Relaxed structures from a DFT study of CH2CHO adsorbed on Ru(0001)

They can include metastable forms and reference structures, such as a clean host or a free molecule. Learned potentials proposed many of the starting structures, and made any amorphous part.

A slab (C2H3ORu64), relaxed in rev-vdW-DF2 with the first 32 atoms held:
70
Lattice="10.8425 0 0 -5.4212 9.3898 0 0 0 22.5" pbc="T T F"
Ru 0 1.565 6
Ru 2.711 1.565 6
Ru 5.421 1.565 6
Ru 8.132 1.565 6
Ru -1.355 3.912 6
Ru 1.355 3.912 6
Ru 4.066 3.912 6
Ru 6.777 3.912 6
Ru -2.711 6.26 6
Ru 0 6.26 6
Ru 2.711 6.26 6
Ru 5.421 6.26 6
Ru -4.066 8.607 6
Ru -1.355 8.607 6
Ru 1.355 8.607 6
Ru 4.066 8.607 6
Ru 1.355 0.783 8.138
Ru 4.066 0.783 8.138
Ru 6.777 0.783 8.138
Ru 9.487 0.783 8.138
Ru 0 3.13 8.138
Ru 2.711 3.13 8.138
Ru 5.421 3.13 8.138
Ru 8.132 3.13 8.138
Ru -1.355 5.477 8.138
Ru 1.355 5.477 8.138
Ru 4.066 5.477 8.138
Ru 6.777 5.477 8.138
Ru -2.711 7.825 8.138
Ru 0 7.825 8.138
Ru 2.711 7.825 8.138
Ru 5.421 7.825 8.138
Ru 0.007 1.565 10.263
Ru 2.716 1.564 10.263
Ru 5.429 1.559 10.273
Ru 8.139 1.558 10.274
Ru -1.345 3.907 10.275
Ru 1.364 3.909 10.265
Ru 4.07 3.908 10.273
Ru 6.783 3.907 10.267
Ru -2.703 6.262 10.268
Ru 0.008 6.256 10.264
Ru 2.718 6.255 10.267
Ru 5.426 6.256 10.271
Ru -4.06 8.604 10.253
Ru -1.348 8.601 10.267
Ru 1.364 8.6 10.278
Ru 4.071 8.6 10.273
Ru 4.102 0.8 12.32
Ru 6.78 0.773 12.334
Ru 9.462 0.789 12.323
Ru -0.005 3.149 12.325
Ru 2.726 3.147 12.326
Ru 5.424 3.126 12.331
Ru 8.136 3.128 12.328
Ru 6.775 5.427 12.319
Ru -1.343 5.454 12.324
Ru 1.355 5.476 12.336
Ru 4.068 5.468 12.332
Ru 0.024 7.822 12.328
Ru 2.71 7.819 12.335
Ru 1.35 0.791 12.353
Ru -2.697 7.789 12.384
Ru 5.404 7.805 12.356
H 5.852 8.011 14.333
C -3.964 8.54 14.287
O 1.441 0.46 14.372
C -2.823 7.739 14.588
H -3.003 6.719 14.938
H -1.977 8.255 15.049

A slab (C2H3ORu64), relaxed in rev-vdW-DF2 with the first 32 atoms held:
70
Lattice="10.8425 0 0 -5.4212 9.3898 0 0 0 22.5" pbc="T T F"
Ru 0 1.565 6
Ru 2.711 1.565 6
Ru 5.421 1.565 6
Ru 8.132 1.565 6
Ru -1.355 3.912 6
Ru 1.355 3.912 6
Ru 4.066 3.912 6
Ru 6.777 3.912 6
Ru -2.711 6.26 6
Ru 0 6.26 6
Ru 2.711 6.26 6
Ru 5.421 6.26 6
Ru -4.066 8.607 6
Ru -1.355 8.607 6
Ru 1.355 8.607 6
Ru 4.066 8.607 6
Ru 1.355 0.783 8.138
Ru 4.066 0.783 8.138
Ru 6.777 0.783 8.138
Ru 9.487 0.783 8.138
Ru 0 3.13 8.138
Ru 2.711 3.13 8.138
Ru 5.421 3.13 8.138
Ru 8.132 3.13 8.138
Ru -1.355 5.477 8.138
Ru 1.355 5.477 8.138
Ru 4.066 5.477 8.138
Ru 6.777 5.477 8.138
Ru -2.711 7.825 8.138
Ru 0 7.825 8.138
Ru 2.711 7.825 8.138
Ru 5.421 7.825 8.138
Ru 2.721 6.26 10.245
Ru 0.001 1.559 10.276
Ru 2.719 1.563 10.272
Ru 5.428 1.561 10.266
Ru 8.135 1.562 10.273
Ru -1.356 3.914 10.278
Ru 1.356 3.899 10.259
Ru 4.068 3.913 10.263
Ru 6.786 3.907 10.267
Ru -2.7 6.247 10.276
Ru 0.009 6.246 10.252
Ru 5.428 6.258 10.272
Ru -4.067 8.602 10.276
Ru -1.352 8.615 10.265
Ru 1.356 8.612 10.283
Ru 4.071 8.605 10.279
Ru 1.354 0.793 12.332
Ru 4.064 0.799 12.328
Ru 6.774 0.808 12.332
Ru 9.485 0.781 12.333
Ru 0.002 3.098 12.324
Ru 2.718 3.113 12.324
Ru 5.421 3.129 12.33
Ru 8.129 3.127 12.336
Ru 4.103 5.469 12.32
Ru 6.769 5.47 12.328
Ru -2.752 7.847 12.314
Ru -0.049 7.829 12.336
Ru 5.426 7.822 12.334
Ru 1.402 5.446 12.398
Ru -1.342 5.522 12.38
Ru 2.72 7.815 12.36
O -0.505 6.674 14.103
C 1.928 6.445 14.307
C 0.594 5.914 14.382
H 1.997 7.567 14.366
H 2.694 5.938 14.901
H 0.392 5.036 15.008

A slab (C2H3ORu64), relaxed in rev-vdW-DF2 with the first 32 atoms held:
70
Lattice="10.8425 0 0 -5.4212 9.3898 0 0 0 22.5" pbc="T T F"
Ru 0 1.565 6
Ru 2.711 1.565 6
Ru 5.421 1.565 6
Ru 8.132 1.565 6
Ru -1.355 3.912 6
Ru 1.355 3.912 6
Ru 4.066 3.912 6
Ru 6.777 3.912 6
Ru -2.711 6.26 6
Ru 0 6.26 6
Ru 2.711 6.26 6
Ru 5.421 6.26 6
Ru -4.066 8.607 6
Ru -1.355 8.607 6
Ru 1.355 8.607 6
Ru 4.066 8.607 6
Ru 1.355 0.783 8.138
Ru 4.066 0.783 8.138
Ru 6.777 0.783 8.138
Ru 9.487 0.783 8.138
Ru 0 3.13 8.138
Ru 2.711 3.13 8.138
Ru 5.421 3.13 8.138
Ru 8.132 3.13 8.138
Ru -1.355 5.477 8.138
Ru 1.355 5.477 8.138
Ru 4.066 5.477 8.138
Ru 6.777 5.477 8.138
Ru -2.711 7.825 8.138
Ru 0 7.825 8.138
Ru 2.711 7.825 8.138
Ru 5.421 7.825 8.138
Ru 0.003 1.562 10.264
Ru 2.714 1.561 10.269
Ru 5.433 1.558 10.274
Ru 8.138 1.561 10.261
Ru -1.349 3.908 10.265
Ru 1.363 3.909 10.266
Ru 4.075 3.904 10.273
Ru 6.778 3.911 10.276
Ru -2.701 6.256 10.273
Ru 0.008 6.253 10.263
Ru 2.715 6.257 10.279
Ru 5.434 6.256 10.277
Ru -4.059 8.603 10.268
Ru -1.348 8.603 10.27
Ru 1.365 8.605 10.264
Ru 4.072 8.597 10.271
Ru 1.391 0.766 12.321
Ru 4.069 0.778 12.333
Ru 6.751 0.771 12.324
Ru 2.733 3.129 12.325
Ru 5.417 3.125 12.332
Ru 8.111 3.157 12.349
Ru -1.36 5.514 12.324
Ru 1.37 5.489 12.327
Ru 4.07 5.474 12.331
Ru 6.783 5.479 12.332
Ru -2.704 7.826 12.334
Ru 0.004 7.824 12.33
Ru 2.701 7.802 12.328
Ru 5.435 7.802 12.325
Ru 9.494 0.758 12.356
Ru 0.018 3.151 12.384
C -1.282 2.352 14.305
H 8.536 2.884 14.336
O 9.536 1.047 14.393
C -0.138 3.159 14.583
H -0.325 4.176 14.938
H 0.715 2.649 15.04

A slab (C2H3ORu64), relaxed in rev-vdW-DF2 with the first 32 atoms held:
70
Lattice="10.8425 0 0 -5.4212 9.3898 0 0 0 22.5" pbc="T T F"
Ru 0 1.565 6
Ru 2.711 1.565 6
Ru 5.421 1.565 6
Ru 8.132 1.565 6
Ru -1.355 3.912 6
Ru 1.355 3.912 6
Ru 4.066 3.912 6
Ru 6.777 3.912 6
Ru -2.711 6.26 6
Ru 0 6.26 6
Ru 2.711 6.26 6
Ru 5.421 6.26 6
Ru -4.066 8.607 6
Ru -1.355 8.607 6
Ru 1.355 8.607 6
Ru 4.066 8.607 6
Ru 1.355 0.783 8.138
Ru 4.066 0.783 8.138
Ru 6.777 0.783 8.138
Ru 9.487 0.783 8.138
Ru 0 3.13 8.138
Ru 2.711 3.13 8.138
Ru 5.421 3.13 8.138
Ru 8.132 3.13 8.138
Ru -1.355 5.477 8.138
Ru 1.355 5.477 8.138
Ru 4.066 5.477 8.138
Ru 6.777 5.477 8.138
Ru -2.711 7.825 8.138
Ru 0 7.825 8.138
Ru 2.711 7.825 8.138
Ru 5.421 7.825 8.138
Ru 2.721 1.544 10.246
Ru 0.007 1.568 10.271
Ru 5.421 1.563 10.265
Ru 8.141 1.563 10.266
Ru -1.349 3.906 10.28
Ru 1.359 3.914 10.258
Ru 4.081 3.905 10.258
Ru 6.782 3.905 10.277
Ru -2.703 6.252 10.277
Ru -0.003 6.257 10.271
Ru 2.717 6.256 10.255
Ru 5.424 6.252 10.285
Ru -4.065 8.596 10.276
Ru -1.342 8.6 10.27
Ru 1.362 8.602 10.267
Ru 4.077 8.603 10.269
Ru 1.354 0.735 12.316
Ru 4.084 0.76 12.324
Ru 6.775 0.793 12.329
Ru 9.483 0.78 12.329
Ru 5.448 3.115 12.328
Ru 8.127 3.123 12.336
Ru -1.373 5.481 12.33
Ru 1.402 5.53 12.343
Ru 6.791 5.471 12.333
Ru -2.702 7.821 12.332
Ru -0.005 7.832 12.326
Ru 5.428 7.827 12.332
Ru 2.721 7.877 12.317
Ru 0.009 3.134 12.365
Ru 2.687 3.074 12.374
Ru 4.018 5.482 12.373
O 2.627 5.262 14.123
C 1.578 3.058 14.296
H 0.573 3.566 14.369
C 2.711 3.936 14.403
H 1.628 2.128 14.87
H 3.568 3.65 15.026

A slab (C2H3ORu64), relaxed in rev-vdW-DF2 with the first 32 atoms held:
70
Lattice="10.8425 0 0 -5.4212 9.3898 0 0 0 22.5" pbc="T T F"
Ru 0 1.565 6
Ru 2.711 1.565 6
Ru 5.421 1.565 6
Ru 8.132 1.565 6
Ru -1.355 3.912 6
Ru 1.355 3.912 6
Ru 4.066 3.912 6
Ru 6.777 3.912 6
Ru -2.711 6.26 6
Ru 0 6.26 6
Ru 2.711 6.26 6
Ru 5.421 6.26 6
Ru -4.066 8.607 6
Ru -1.355 8.607 6
Ru 1.355 8.607 6
Ru 4.066 8.607 6
Ru 1.355 0.783 8.138
Ru 4.066 0.783 8.138
Ru 6.777 0.783 8.138
Ru 9.487 0.783 8.138
Ru 0 3.13 8.138
Ru 2.711 3.13 8.138
Ru 5.421 3.13 8.138
Ru 8.132 3.13 8.138
Ru -1.355 5.477 8.138
Ru 1.355 5.477 8.138
Ru 4.066 5.477 8.138
Ru 6.777 5.477 8.138
Ru -2.711 7.825 8.138
Ru 0 7.825 8.138
Ru 2.711 7.825 8.138
Ru 5.421 7.825 8.138
Ru 6.787 3.913 10.245
Ru 0.01 1.56 10.267
Ru 2.71 1.567 10.279
Ru 5.422 1.551 10.259
Ru 8.134 1.565 10.263
Ru -1.349 3.911 10.272
Ru 1.367 3.9 10.276
Ru 4.075 3.899 10.252
Ru -2.706 6.258 10.279
Ru -0.001 6.255 10.276
Ru 2.714 6.267 10.265
Ru 5.422 6.264 10.282
Ru -4.063 8.604 10.273
Ru -1.354 8.602 10.276
Ru 1.363 8.605 10.272
Ru 4.073 8.604 10.266
Ru 1.352 0.78 12.336
Ru 4.069 0.751 12.324
Ru 6.784 0.765 12.324
Ru 9.487 0.782 12.33
Ru -0.007 3.123 12.328
Ru 8.169 3.122 12.32
Ru -1.35 5.475 12.333
Ru 1.314 5.499 12.314
Ru 4.018 5.481 12.336
Ru -2.713 7.824 12.333
Ru -0.001 7.835 12.332
Ru 2.709 7.842 12.328
Ru 5.419 7.85 12.331
Ru 5.468 3.099 12.397
Ru 2.725 3.175 12.38
Ru 6.786 5.467 12.36
O 3.569 4.325 14.103
C 6.004 4.105 14.305
C 4.671 3.57 14.382
H 6.07 5.227 14.366
H 6.773 3.6 14.896
H 4.471 2.695 15.012
